Relaxed structures from a DFT study of interstitial F in HfZrO4 (P21)

They can include metastable forms and reference structures, such as a clean host or a free molecule. Learned potentials proposed many of the starting structures, and made any amorphous part.

A periodic cell (FHf32O128Zr32, charge +2, atomic moments summing to 0.9 μB), relaxed in r2SCAN:
193
Lattice="10.1016 -10.1551 -0.0009 -10.1016 -10.1551 0.0009 -10.097 0 -10.5312" pbc="T T T"
Hf -14.15 -15.059 -10.481
Hf -8.903 -15.234 -10.354
Hf -18.995 -10.195 -10.368
Hf -3.863 -10.17 -10.362
Hf -13.969 -10.133 -10.37
Hf -8.916 -10.15 -10.369
Hf -13.961 -5.071 -10.356
Hf -8.907 -5.073 -10.36
O -12.527 -16.395 -9.959
O -7.862 -17.032 -9.84
O -12.976 -11.969 -9.813
O -7.894 -11.956 -9.833
O -2.845 -11.972 -9.843
O -2.868 -7.549 -9.844
O -12.927 -6.872 -9.827
O -7.83 -6.851 -9.807
O -7.908 -1.81 -9.827
O -10.354 -13.994 -9.313
O -5.237 -13.953 -9.334
O -15.329 -8.855 -9.326
O -10.282 -8.879 -9.333
O -5.257 -8.868 -9.283
O -0.161 -8.924 -9.34
O -10.277 -3.812 -9.331
O -5.239 -3.723 -9.32
O -10.183 -16.54 -9.106
O -5.209 -16.486 -9.125
O -15.357 -11.364 -9.132
O -10.285 -11.426 -9.142
O -5.224 -11.416 -9.139
O -0.169 -11.441 -9.122
O -10.245 -6.348 -9.128
O -5.043 -6.287 -9.113
O -7.927 -19.618 -8.617
O -7.947 -14.518 -8.613
O -2.877 -14.523 -8.605
F -12.993 -14.434 -8.594
O -12.995 -9.462 -8.602
O -7.95 -9.463 -8.608
O -2.925 -9.526 -8.554
O -7.918 -4.367 -8.602
Zr -8.859 -17.798 -8.058
Zr -8.911 -12.678 -8.077
Zr -3.856 -12.682 -8.065
Zr -13.953 -7.598 -8.063
Zr -8.901 -7.612 -8.058
Zr -14.032 -12.554 -8.021
Zr -8.908 -2.54 -8.047
Zr -3.939 -7.681 -7.908
Zr -11.166 -15.272 -7.696
Zr -6.216 -15.214 -7.737
Zr -6.256 -10.174 -7.735
Zr -1.153 -10.171 -7.727
Zr -16.333 -10.109 -7.715
Zr -11.276 -10.139 -7.736
Zr -11.272 -5.075 -7.738
Zr -6.229 -5.077 -7.725
O -2.171 -6.891 -7.257
O -7.186 -17.06 -7.185
O -12.267 -11.986 -7.196
O -7.209 -11.998 -7.191
O -2.143 -11.991 -7.18
O -12.236 -6.91 -7.189
O -7.161 -6.922 -7.201
O -7.196 -1.819 -7.185
O -9.882 -13.973 -6.663
O -4.855 -13.96 -6.675
O -14.956 -8.87 -6.654
O -9.911 -8.885 -6.674
O 0.185 -8.884 -6.671
O -9.907 -3.806 -6.658
O -4.84 -3.801 -6.697
O -4.897 -8.915 -6.619
O -9.91 -16.497 -6.467
O -4.838 -16.49 -6.464
O -14.956 -11.399 -6.465
O -9.909 -11.431 -6.479
O -4.851 -11.427 -6.463
O 0.203 -11.419 -6.459
O -9.877 -6.345 -6.468
O -4.859 -6.356 -6.427
O -7.234 -14.501 -5.963
O -2.184 -14.494 -5.96
O -12.29 -9.414 -5.966
O -7.262 -9.41 -5.971
O -2.219 -9.387 -5.98
O 2.848 -9.39 -5.964
O -2.186 -4.356 -6.03
O -7.234 -4.338 -5.971
Hf -6.201 -17.757 -5.426
Hf -11.275 -12.7 -5.449
Hf -6.214 -12.699 -5.435
Hf -1.161 -12.697 -5.431
Hf -11.256 -7.615 -5.441
Hf -6.236 -7.622 -5.4
Hf -1.169 -7.63 -5.432
Hf -6.23 -2.538 -5.428
Hf -8.91 -15.228 -5.086
Hf -3.864 -15.228 -5.102
Hf -8.926 -10.162 -5.104
Hf -3.871 -10.167 -5.078
Hf 1.185 -10.156 -5.086
Hf -13.964 -10.14 -5.087
Hf -8.93 -5.058 -5.096
Hf -3.858 -5.071 -5.093
O -2.832 -17.032 -4.561
O -7.893 -11.957 -4.569
O -2.837 -11.953 -4.56
O 2.204 -11.961 -4.562
O -7.896 -6.854 -4.575
O -2.836 -6.875 -4.586
O 2.225 -6.857 -4.556
O -2.844 -1.799 -4.582
O -5.234 -13.96 -4.076
O -0.196 -13.959 -4.051
O -10.283 -8.883 -4.071
O -5.234 -8.881 -4.053
O -0.186 -8.877 -4.072
O 4.868 -8.873 -4.054
O -5.235 -3.804 -4.078
O -0.194 -3.807 -4.075
O -5.21 -16.497 -3.857
O -0.176 -16.49 -3.872
O -10.279 -11.433 -3.883
O -5.223 -11.421 -3.857
O -0.171 -11.421 -3.855
O 4.875 -11.417 -3.869
O -5.215 -6.341 -3.855
O -0.164 -6.348 -3.865
O -7.924 -9.435 -3.364
O -2.876 -4.375 -3.365
O -2.888 -19.609 -3.344
O -7.948 -14.518 -3.343
O -2.885 -14.529 -3.329
O 2.162 -14.524 -3.342
O -2.879 -9.447 -3.346
O 2.17 -9.45 -3.34
Zr -3.84 -17.765 -2.811
Zr -8.927 -12.678 -2.806
Zr -3.846 -12.666 -2.813
Zr 1.188 -12.69 -2.784
Zr -8.879 -7.597 -2.834
Zr -3.85 -7.601 -2.794
Zr 1.197 -7.608 -2.796
Zr -3.862 -2.536 -2.807
Zr -6.262 -15.234 -2.507
Zr -1.176 -15.237 -2.473
Zr -11.283 -10.183 -2.492
Zr -6.222 -10.13 -2.469
Zr -1.168 -10.136 -2.466
Zr 3.885 -10.141 -2.465
Zr -6.221 -5.068 -2.469
Zr -1.167 -5.071 -2.467
O -2.134 -1.874 -1.952
O -2.119 -17.112 -1.913
O -7.222 -11.963 -1.924
O -2.157 -11.958 -1.91
O 2.901 -11.974 -1.923
O -7.175 -6.923 -1.94
O -2.133 -6.915 -1.931
O 2.923 -6.918 -1.922
O 0.145 -13.965 -1.38
O -4.923 -13.918 -1.445
O -9.866 -8.902 -1.428
O -4.847 -8.875 -1.402
O 0.201 -8.883 -1.403
O 5.272 -8.87 -1.381
O -4.863 -3.8 -1.409
O 0.201 -3.811 -1.405
O -4.826 -16.468 -1.183
O 0.257 -16.496 -1.231
O -9.897 -11.431 -1.21
O -4.851 -11.409 -1.201
O 0.207 -11.419 -1.202
O 5.261 -11.414 -1.205
O -4.834 -6.334 -1.198
O 0.225 -6.346 -1.198
O 2.849 -14.486 -0.708
O -2.3 -14.396 -0.717
O 7.968 -9.527 -0.712
O -7.228 -9.427 -0.694
O -2.184 -9.412 -0.693
O 2.873 -9.401 -0.691
O -2.186 -4.348 -0.705
O 2.876 -4.336 -0.695
Hf -0.992 -17.876 -0.262
Hf -1.175 -12.659 -0.167
Hf 3.888 -12.691 -0.176
Hf -6.259 -12.64 -0.193
Hf -6.196 -7.607 -0.174
Hf -1.158 -7.609 -0.169
Hf 3.899 -7.627 -0.163
Hf -1.166 -2.549 -0.173

A periodic cell (FHf16O64Zr16, charge -1), relaxed in r2SCAN:
97
Lattice="-0.0046 0 10.5321 10.0993 0 5.2652 -0.0023 10.1551 5.266" pbc="T T T"
O 2.153 0.704 1.952
Zr 1.174 2.535 2.479
Zr 3.89 0.092 2.8
O 2.905 3.258 3.328
O 0.167 6.339 3.835
O 0.183 1.243 3.881
O 5.257 1.306 3.895
O 0.2 3.804 4.059
O 2.844 5.824 4.546
O 2.855 0.793 4.596
O 7.908 0.752 4.588
Hf 3.872 2.564 5.115
Hf 1.176 0.012 5.447
Hf 1.169 5.069 5.411
Hf 6.239 0.025 5.462
O 2.173 3.259 5.941
O 7.251 3.28 5.975
O 2.205 8.308 6.016
O 9.881 1.249 6.492
O 4.862 1.3 6.479
O 4.841 6.366 6.493
O 4.851 3.838 6.69
O 2.14 0.719 7.212
O 7.213 0.682 7.219
O 2.182 5.69 7.151
O 7.205 5.801 7.209
Zr 1.159 2.539 7.731
Zr 6.25 2.538 7.738
Zr 6.222 7.641 7.752
Zr 1.3 7.51 7.878
Zr 3.84 0.02 8.086
Zr 3.853 5.033 8.115
Zr 8.909 5.071 8.057
O 2.932 3.145 8.536
O 7.995 3.215 8.592
O 7.94 8.317 8.633
O 2.907 8.539 8.612
O 5.212 1.263 9.14
O -0.003 6.342 9.058
O 0.183 1.27 9.155
O 5.138 6.357 9.157
O 0.231 3.825 9.316
O 5.399 3.755 9.279
O 5.272 8.917 9.343
O 0.195 8.851 9.403
O 2.39 6.405 9.544
O 7.868 5.815 9.841
O 2.852 0.703 9.873
O 7.89 0.744 9.855
F 3.501 4.665 10.32
Hf 3.846 7.716 10.341
Hf 8.925 2.534 10.364
Hf 3.873 2.554 10.363
Hf 8.936 7.605 10.403
Hf 6.217 0.003 10.705
Hf 1.252 5.069 10.671
Hf 6.181 5.083 10.706
O 2.073 3.092 11.222
O 7.284 3.303 11.254
O 7.262 8.371 11.251
O 2.234 8.454 11.307
O 4.872 1.307 11.73
O 9.893 1.262 11.748
O 9.924 6.319 11.703
O 4.825 6.403 11.734
O 9.909 3.798 11.921
O 4.872 8.93 11.949
O 4.941 3.805 12.008
O 9.942 8.851 12.004
O 2.188 5.778 12.405
O 7.177 5.813 12.446
O 7.207 0.692 12.474
Zr 6.269 2.54 13.028
Zr 1.18 7.62 12.999
Zr 6.208 7.65 13.006
Zr 3.894 5.097 13.339
Zr 8.867 5.067 13.287
Zr 8.933 10.119 13.344
O 7.968 3.229 13.901
O 2.878 8.319 13.901
O 7.907 8.331 13.909
O 5.227 6.364 14.408
O 5.245 3.832 14.627
O 0.191 8.876 14.641
O 5.229 8.893 14.615
O 7.845 5.798 15.109
Hf 8.9 7.584 15.635
Hf 8.961 2.555 15.653
Hf 3.864 7.627 15.651
Hf 6.198 5.092 15.989
Hf 1.173 10.123 16.032
O 7.228 8.348 16.52
O 9.955 6.335 16.95
O 9.902 3.823 17.188
O 4.866 8.918 17.221
O 9.909 8.875 17.243
Zr 8.917 10.152 18.63

A periodic cell (FHf16O64Zr16, charge -1), relaxed in r2SCAN:
97
Lattice="-0.0046 0 10.5321 10.0993 0 5.2652 -0.0023 10.1551 5.266" pbc="T T T"
O 1.834 0.213 2.082
Zr 1.26 2.509 2.502
O 2.653 3.6 3.586
O 5.234 1.265 3.842
O 0.179 6.337 3.815
O 0.174 1.314 3.874
O 0.129 3.817 4.099
O 2.807 0.828 4.54
O 7.903 0.755 4.561
O 2.865 5.939 4.577
Hf 3.876 2.57 5.088
Hf 1.159 0.026 5.424
Hf 6.216 0.019 5.405
Hf 1.245 5.044 5.385
O 2.155 8.266 5.899
O 7.26 3.301 5.955
O 2.233 3.281 6.051
O 4.848 1.292 6.424
O 9.901 1.284 6.449
O 4.858 6.368 6.454
O 4.874 3.825 6.673
O 2.148 0.709 7.206
O 7.21 0.703 7.169
O 2.161 5.772 7.194
O 7.198 5.784 7.184
Zr 6.221 2.547 7.737
Zr 6.218 7.625 7.729
Zr 1.177 7.67 7.681
Zr 1.188 2.561 7.766
Zr 8.96 0.036 8.027
Zr 3.806 10.122 8.042
Zr 3.861 0.025 8.05
Zr 3.846 5.075 8.077
Zr 8.915 5.064 8.052
O 7.915 3.241 8.61
O 2.909 8.259 8.606
O 7.924 8.326 8.598
O 2.901 3.225 8.654
O 0.187 1.275 9.136
O 5.202 1.279 9.054
O 0.174 6.379 9.085
O 5.227 6.352 9.123
O 0.177 3.832 9.342
O 0.184 8.913 9.316
O 5.204 8.907 9.316
O 5.241 3.805 9.367
O 7.927 0.767 9.794
O 2.852 5.813 9.842
O 7.883 5.808 9.814
O 2.858 0.725 9.958
Hf 8.908 7.583 10.345
Hf 3.882 2.53 10.447
Hf 8.922 2.562 10.379
Hf 3.867 7.614 10.366
Hf 1.17 5.092 10.701
Hf 6.213 5.088 10.704
O 2.158 3.346 11.208
O 7.207 8.344 11.185
O 2.197 8.401 11.205
O 7.277 3.336 11.25
O 5.136 1.295 11.559
O 9.915 1.281 11.729
O 9.939 6.319 11.674
O 4.863 6.375 11.728
O 9.807 8.84 11.877
O 4.852 8.921 11.923
O 4.874 3.846 11.969
O 9.939 3.803 11.952
O 7.284 0.69 12.437
O 7.231 5.831 12.44
O 2.181 5.867 12.422
F 3.318 1.947 12.664
Zr 6.243 2.517 12.98
Zr 1.181 7.635 12.988
Zr 6.24 7.656 12.971
Zr 8.935 0.006 13.331
Zr 8.927 5.088 13.294
Zr 3.855 5.14 13.357
O 7.94 3.247 13.865
O 2.885 8.367 13.861
O 7.926 8.364 13.875
O 5.247 6.373 14.39
O 5.21 3.818 14.592
O 0.18 8.863 14.582
O 5.253 8.905 14.561
O 7.902 5.819 15.084
Hf 8.925 2.552 15.63
Hf 8.933 7.613 15.6
Hf 3.892 7.658 15.621
Hf 6.308 10.117 15.893
Hf 6.226 5.095 15.962
Hf 1.138 10.103 15.964
O 7.247 8.315 16.49
O 9.89 6.349 16.974
O 9.95 3.793 17.246
O 4.847 8.917 17.183
O 9.909 8.892 17.179

A periodic cell (FHf16O64Zr16, charge +1), relaxed in r2SCAN:
97
Lattice="-0.0046 0 10.5321 10.0993 0 5.2652 -0.0023 10.1551 5.266" pbc="T T T"
F 2.086 0.524 1.947
Zr 0.989 2.541 2.435
O 2.88 2.444 3.366
O 0.193 1.223 3.85
O 0.185 6.309 3.825
O 5.321 1.26 3.935
O 0.097 3.771 4.054
O 2.962 0.507 4.634
O 7.942 0.684 4.566
Hf 3.92 2.45 5.21
Hf 1.215 5.048 5.353
O 2.201 3.242 5.897
O 7.194 3.218 5.925
O 2.193 8.369 5.943
O 9.932 1.254 6.436
O 4.85 6.331 6.44
O 4.877 1.237 6.52
O 4.862 3.786 6.68
O 2.154 5.741 7.141
O 2.165 0.708 7.178
O 7.223 0.684 7.195
O 7.188 5.749 7.152
Zr 1.162 2.532 7.708
Zr 1.191 7.583 7.697
Zr 6.246 7.584 7.704
Zr 6.224 2.534 7.76
Zr 3.86 5.079 8.05
Zr 8.889 5.084 8.051
Zr 3.987 10.12 8.146
O 2.872 3.226 8.598
O 7.916 3.226 8.598
O 2.922 8.274 8.561
O 7.949 8.281 8.579
O 0.164 1.241 9.08
O 0.183 6.315 9.1
O 5.225 6.344 9.11
O 5.211 1.278 9.168
O 0.17 3.779 9.301
O 5.221 3.807 9.331
O 0.211 8.848 9.314
O 5.274 8.879 9.312
O 7.889 0.714 9.824
O 2.843 5.795 9.81
O 7.879 5.807 9.809
O 2.825 0.714 9.878
Hf 3.854 7.621 10.335
Hf 8.928 7.578 10.344
Hf 3.834 2.542 10.364
Hf 8.881 2.514 10.38
Hf 6.208 0.007 10.707
Hf 1.163 5.051 10.671
Hf 6.209 5.077 10.671
Hf 1.171 10.114 10.7
Hf 6.261 10.14 10.721
O 2.115 3.178 11.222
O 7.2 3.264 11.224
O 2.183 8.329 11.212
O 7.268 8.343 11.214
O 9.89 1.246 11.711
O 9.923 6.318 11.683
O 4.884 6.391 11.696
O 4.787 1.268 11.785
O 4.8 3.842 11.934
O 9.904 3.785 11.908
O 4.872 8.89 11.924
O 9.918 8.868 11.904
O 2.2 5.848 12.368
O 7.2 5.775 12.434
O 7.173 0.726 12.453
Zr 6.166 2.57 12.994
Zr 1.194 7.595 12.967
Zr 6.257 7.648 12.978
Zr 8.913 5.068 13.3
Zr 3.945 5.266 13.277
Zr 3.862 10.149 13.345
Zr 8.913 10.111 13.331
O 2.487 3.838 13.742
O 7.882 3.243 13.869
O 2.898 8.334 13.856
O 7.964 8.295 13.863
O 5.297 6.393 14.404
O 5.077 3.82 14.579
O 0.18 8.849 14.56
O 5.251 8.907 14.591
O 7.902 5.782 15.092
O 2.849 5.934 15.071
Hf 8.884 2.522 15.584
Hf 3.879 7.648 15.638
Hf 8.931 7.585 15.62
Hf 6.206 5.049 15.937
Hf 1.105 10.09 15.855
O 7.262 8.364 16.48
O 9.911 6.329 16.976
O 9.82 3.824 17.146
O 4.882 8.88 17.206
O 9.923 8.869 17.18
Zr 8.878 10.136 18.547

A periodic cell (FHf16O64Zr16, charge +1), relaxed in r2SCAN:
97
Lattice="-0.0046 0 10.5321 10.0993 0 5.2652 -0.0023 10.1551 5.266" pbc="T T T"
O 2.154 0.681 1.957
Zr 1.192 2.544 2.478
Zr 3.896 0.029 2.774
O 2.911 3.211 3.354
O 0.194 1.274 3.895
O 5.253 1.276 3.884
O 0.168 6.323 3.927
O 0.205 3.814 4.093
O 2.866 0.712 4.59
O 7.932 0.714 4.577
O 2.848 5.806 4.612
Hf 3.882 2.51 5.095
Hf 1.12 0.074 5.418
Hf 6.256 0.034 5.452
Hf 1.178 5.056 5.482
O 7.268 3.238 5.965
O 2.22 3.272 5.985
O 2.204 8.308 5.995
O 4.863 6.326 6.443
O 4.866 1.269 6.493
O 9.902 1.259 6.494
O 4.909 3.774 6.627
O 2.143 0.597 7.172
O 7.22 0.68 7.212
O 7.162 5.728 7.221
O 2.181 5.744 7.335
Zr 6.265 2.519 7.746
Zr 6.258 7.607 7.714
Zr 1.187 2.502 7.763
Zr 1.241 7.614 7.842
Zr 3.935 4.967 7.95
Zr 3.873 0.034 8.097
Zr 8.886 5.078 8.105
O 2.999 3.024 8.506
O 7.971 3.218 8.62
O 7.988 8.261 8.605
O 3.02 8.373 8.564
O 0.2 1.226 9.143
O 0.122 6.289 9.129
O 5.115 6.345 9.12
O 5.265 1.261 9.162
O 0.239 3.777 9.341
O 5.29 3.797 9.3
O 5.373 8.911 9.293
O 0.215 8.884 9.369
O 2.875 0.679 9.872
O 7.926 0.727 9.856
F 2.998 5.102 9.897
O 7.865 5.818 9.855
Hf 4.064 7.708 10.337
Hf 3.866 2.541 10.36
Hf 8.925 2.546 10.383
O 1.986 7.138 10.363
Hf 8.927 7.6 10.425
Hf 6.202 5.059 10.716
Hf 1.094 5.067 10.792
O 2.15 3.175 11.245
O 7.251 3.292 11.248
O 2.233 8.282 11.235
O 7.246 8.358 11.252
O 4.865 1.28 11.731
O 4.828 6.358 11.711
O 9.892 1.276 11.755
O 9.929 6.332 11.766
O 4.852 3.814 11.928
O 4.85 8.908 11.901
O 9.932 3.791 11.951
O 9.946 8.863 11.998
O 7.212 0.693 12.467
O 2.109 5.691 12.527
O 7.191 5.784 12.468
Zr 6.234 2.54 13.006
Zr 6.235 7.625 13.019
Zr 1.126 7.577 13.134
Zr 8.907 5.053 13.321
Zr 8.928 10.147 13.347
Zr 3.859 5.065 13.35
O 7.952 3.217 13.886
O 2.882 8.298 13.853
O 7.946 8.307 13.897
O 5.229 6.341 14.391
O 5.249 3.802 14.589
O 5.248 8.883 14.578
O 0.192 8.855 14.656
O 7.901 5.804 15.119
Hf 8.948 2.515 15.628
Hf 3.878 7.614 15.635
Hf 8.935 7.592 15.641
Hf 6.239 5.057 15.942
Hf 1.181 10.128 16.015
Hf 6.228 10.154 15.968
O 7.275 8.342 16.514
O 9.831 6.346 17.081
O 9.907 3.826 17.203
O 4.893 8.883 17.177
O 9.992 8.877 17.225
Zr 8.912 10.123 18.607

A periodic cell (FHf16O64Zr16, charge +3), relaxed in HSE06:
97
Lattice="-0.0046 0 10.5321 10.0993 0 5.2652 -0.0023 10.1551 5.266" pbc="T T T"
O 2.172 0.726 1.903
Zr 1.201 2.501 2.49
Zr 3.837 0.032 2.802
O 2.841 3.288 3.352
O 0.128 1.272 3.833
O 5.209 1.295 3.865
O 0.197 6.356 3.885
O 0.139 3.831 4.084
O 2.813 0.766 4.54
O 7.877 0.803 4.537
O 2.899 5.808 4.599
Hf 3.812 2.509 5.093
Hf 1.146 0.021 5.435
Hf 1.186 5.099 5.448
Hf 6.206 0.046 5.45
O 7.318 3.614 5.811
O 2.185 3.295 5.983
O 2.128 8.326 6.007
O 9.915 1.242 6.445
O 4.859 1.323 6.497
O 4.723 6.432 6.571
O 4.891 3.839 6.723
O 7.237 0.87 7.146
O 2.157 0.738 7.17
O 2.09 5.768 7.251
F 7.075 5.823 7.274
Zr 1.21 2.552 7.715
Zr 1.134 7.604 7.78
Zr 6.122 7.74 7.82
Zr 6.146 2.523 7.878
Zr 8.881 0.008 8.043
Zr 3.821 0.02 8.07
Zr 3.79 5.1 8.148
Zr 9.001 5.053 8.145
O 2.901 3.24 8.612
O 7.874 3.315 8.563
O 2.838 8.355 8.626
O 7.864 8.366 8.634
O 0.179 1.267 9.103
O 5.203 1.279 9.144
O -0.002 6.343 9.161
O 5.195 6.377 9.154
O 0.258 3.804 9.28
O 0.159 8.909 9.335
O 5.197 8.929 9.338
O 5.201 3.836 9.386
O 2.84 0.729 9.835
O 7.857 0.747 9.799
O 7.882 5.835 9.8
O 2.79 5.852 9.848
Hf 3.842 2.539 10.41
Hf 8.89 2.521 10.359
Hf 3.824 7.648 10.387
Hf 8.891 7.627 10.381
Hf 1.145 5.073 10.741
Hf 6.206 5.099 10.737
O 7.245 3.311 11.247
O 2.209 3.324 11.26
O 2.136 8.372 11.261
O 7.233 8.425 11.284
O 4.861 1.29 11.749
O 9.887 1.284 11.731
O 9.884 6.343 11.734
O 4.835 6.377 11.763
O 9.923 3.804 11.921
O 4.829 8.932 11.938
O 4.879 3.83 11.99
O 9.886 8.87 11.978
O 7.199 0.713 12.442
O 2.117 5.84 12.473
O 7.218 5.84 12.518
Zr 6.233 2.535 12.997
Zr 1.138 7.652 13.012
Zr 6.188 7.673 12.988
Zr 8.936 5.023 13.217
Zr 8.874 0.014 13.334
Zr 3.798 5.09 13.294
O 7.958 3.238 13.84
O 7.869 8.325 13.945
O 2.813 8.371 13.898
O 5.19 6.393 14.405
O 5.148 3.824 14.615
O 0.125 8.895 14.592
O 5.187 8.915 14.585
O 7.737 5.618 15.251
Hf 9.055 2.478 15.535
Hf 3.792 7.69 15.629
Hf 8.935 7.724 15.682
Hf 5.786 5.164 15.954
Hf 1.164 10.117 15.975
Hf 6.199 10.142 15.977
O 8.289 4.643 16.133
O 7.174 8.29 16.545
O 9.819 6.358 17.05
O 4.817 8.933 17.216
O 9.861 8.907 17.201
O 10.004 3.76 17.289

A periodic cell (FHf16O64Zr16, charge +2, net moment 1 μB), relaxed in HSE06:
97
Lattice="-0.0046 0 10.5321 10.0993 0 5.2652 -0.0023 10.1551 5.266" pbc="T T T"
O 2.144 0.745 1.912
Zr 1.204 2.577 2.431
Zr 3.814 0.023 2.803
O 2.914 3.257 3.324
O 0.209 1.269 3.817
O 5.172 1.272 3.916
O 0.112 6.365 3.888
O 0.237 3.834 4.024
O 2.832 0.747 4.577
O 7.859 0.795 4.558
O 2.83 5.841 4.558
Hf 3.831 2.558 5.147
Hf 6.195 0.015 5.451
Hf 1.141 5.11 5.45
O 2.187 3.329 5.989
O 7.235 3.311 5.978
O 2.155 8.376 5.985
O 4.851 1.323 6.508
O 9.894 1.3 6.458
O 4.836 6.387 6.463
O 4.868 3.85 6.71
O 2.166 0.75 7.185
O 7.19 0.732 7.2
O 2.124 5.848 7.191
O 7.205 5.836 7.189
Zr 6.229 2.571 7.727
Zr 1.129 7.661 7.73
Zr 6.212 7.682 7.718
Zr 1.197 2.539 7.752
Zr 3.803 5.111 8.027
Zr 3.837 0.076 8.095
Zr 8.887 5.094 8.061
O 7.941 3.243 8.619
O 2.879 3.289 8.616
O 2.807 8.385 8.621
O 7.882 8.397 8.631
O 0.147 1.297 9.114
O 5.139 6.428 9.072
O 5.243 1.329 9.167
O 0.197 6.367 9.157
O 0.163 3.842 9.337
O 0.143 8.896 9.321
O 5.189 8.923 9.329
O 5.241 3.881 9.352
O 7.947 0.664 9.817
O 2.834 0.809 9.833
O 2.862 5.835 9.844
O 7.779 5.93 9.802
Hf 9.103 2.443 10.253
Hf 3.88 2.575 10.379
Hf 3.796 7.691 10.354
Hf 8.871 7.656 10.364
Hf 6.017 5.308 10.574
Hf 1.15 0.026 10.694
Hf 6.213 0.031 10.731
Hf 1.171 5.125 10.737
Hf 1.167 10.125 10.711
O 7.629 3.907 11.089
O 7.197 2.678 11.212
O 2.227 3.344 11.264
O 2.131 8.352 11.264
O 7.173 8.356 11.272
O 9.921 1.263 11.734
O 4.819 1.329 11.8
O 9.814 6.347 11.78
O 4.83 6.464 11.761
O 9.88 8.902 11.928
O 9.97 3.804 11.975
O 5.032 3.902 11.966
O 4.804 8.97 11.96
O 7.151 0.683 12.516
O 2.151 5.827 12.484
F 7.188 5.892 12.481
Zr 1.14 7.639 13.039
Zr 6.126 7.769 13.06
Zr 6.118 2.502 13.18
Zr 8.893 0.019 13.337
Zr 8.878 10.147 13.311
Zr 3.838 5.098 13.35
Zr 9.014 5.07 13.398
O 7.878 3.31 13.806
O 7.89 8.328 13.863
O 2.836 8.398 13.892
O 5.215 6.381 14.365
O 5.198 3.832 14.646
O 0.148 8.914 14.595
O 5.202 8.943 14.598
O 7.895 5.819 15.05
Hf 8.897 2.551 15.636
Hf 3.825 7.643 15.635
Hf 8.891 7.632 15.638
Hf 6.208 5.117 15.985
O 7.2 8.367 16.5
O 9.878 6.368 17.029
O 9.911 3.835 17.21
O 4.829 8.928 17.206
O 9.88 8.893 17.23

A periodic cell (FHf16O64Zr16, charge +1), relaxed in HSE06:
97
Lattice="-0.0046 0 10.5321 10.0993 0 5.2652 -0.0023 10.1551 5.266" pbc="T T T"
O 2.125 0.718 1.915
Zr 1.166 2.577 2.444
Zr 3.834 0.043 2.787
O 2.848 3.296 3.338
O 0.143 1.311 3.83
O 5.19 1.322 3.819
O 0.178 6.368 3.835
O 0.169 3.841 4.034
O 2.832 0.774 4.543
O 7.849 0.794 4.53
O 2.868 5.806 4.576
Hf 3.839 2.586 5.074
Hf 1.152 0.028 5.404
Hf 6.212 0.034 5.391
Hf 1.167 5.093 5.435
O 2.158 3.28 6.006
O 7.216 3.311 5.965
O 2.108 8.277 5.955
O 4.844 1.308 6.428
O 9.851 1.316 6.467
O 4.85 6.42 6.455
O 4.84 3.863 6.693
O 7.162 0.744 7.19
O 2.158 0.764 7.203
O 2.162 5.805 7.194
O 7.211 5.862 7.165
Zr 1.062 2.505 7.695
Zr 6.203 2.575 7.713
Zr 1.171 7.634 7.724
Zr 6.22 7.7 7.687
Zr 8.908 5.121 8.033
Zr 3.925 5.251 8.002
Zr 8.874 0.046 8.06
F 2.85 3.423 8.543
O 7.889 3.308 8.582
O 2.872 8.354 8.579
O 7.899 8.366 8.6
O 0.03 1.272 9.05
O 5.058 1.359 9.099
O 0.17 6.376 9.117
O 5.252 6.439 9.095
O 0.229 3.808 9.292
O 5.198 3.918 9.309
O 0.166 8.928 9.308
O 5.213 8.948 9.278
O 2.851 0.085 9.742
O 7.844 0.804 9.788
O 2.875 5.849 9.789
O 7.919 5.835 9.805
O 2.429 1.435 9.903
Hf 8.887 2.589 10.322
Hf 8.911 7.623 10.347
Hf 3.862 7.653 10.338
Hf 3.987 2.729 10.482
Hf 6.171 0.051 10.662
Hf 1.174 5.134 10.693
Hf 6.246 5.148 10.7
O 7.198 3.307 11.214
O 2.188 8.419 11.213
O 7.232 8.383 11.213
O 2.261 3.448 11.272
O 4.814 1.345 11.714
O 9.891 1.313 11.709
O 4.861 6.391 11.721
O 9.903 6.367 11.735
O 9.872 3.826 11.924
O 4.874 8.904 11.875
O 9.872 8.917 11.94
O 4.903 3.888 11.988
O 7.173 0.761 12.43
O 7.237 5.846 12.436
O 2.152 5.854 12.433
Zr 6.238 2.584 13.024
Zr 1.162 7.649 12.979
Zr 6.235 7.651 12.981
Zr 3.898 10.13 13.177
Zr 8.85 0.003 13.291
Zr 8.923 5.124 13.324
Zr 3.834 5.153 13.339
O 2.952 8.192 13.758
O 7.911 3.324 13.869
O 7.923 8.365 13.861
O 5.229 6.389 14.381
O 5.26 8.941 14.512
O 5.211 3.852 14.597
O 0.153 8.897 14.568
O 7.901 5.847 15.078
Hf 8.898 2.574 15.605
Hf 3.837 7.672 15.577
Hf 8.906 7.656 15.616
Hf 6.216 5.118 15.947
Hf 1.046 10.115 16.01
O 7.225 8.434 16.484
O 9.897 6.395 16.996
O 9.918 3.848 17.178
O 9.899 8.93 17.184
O 4.823 8.955 17.153
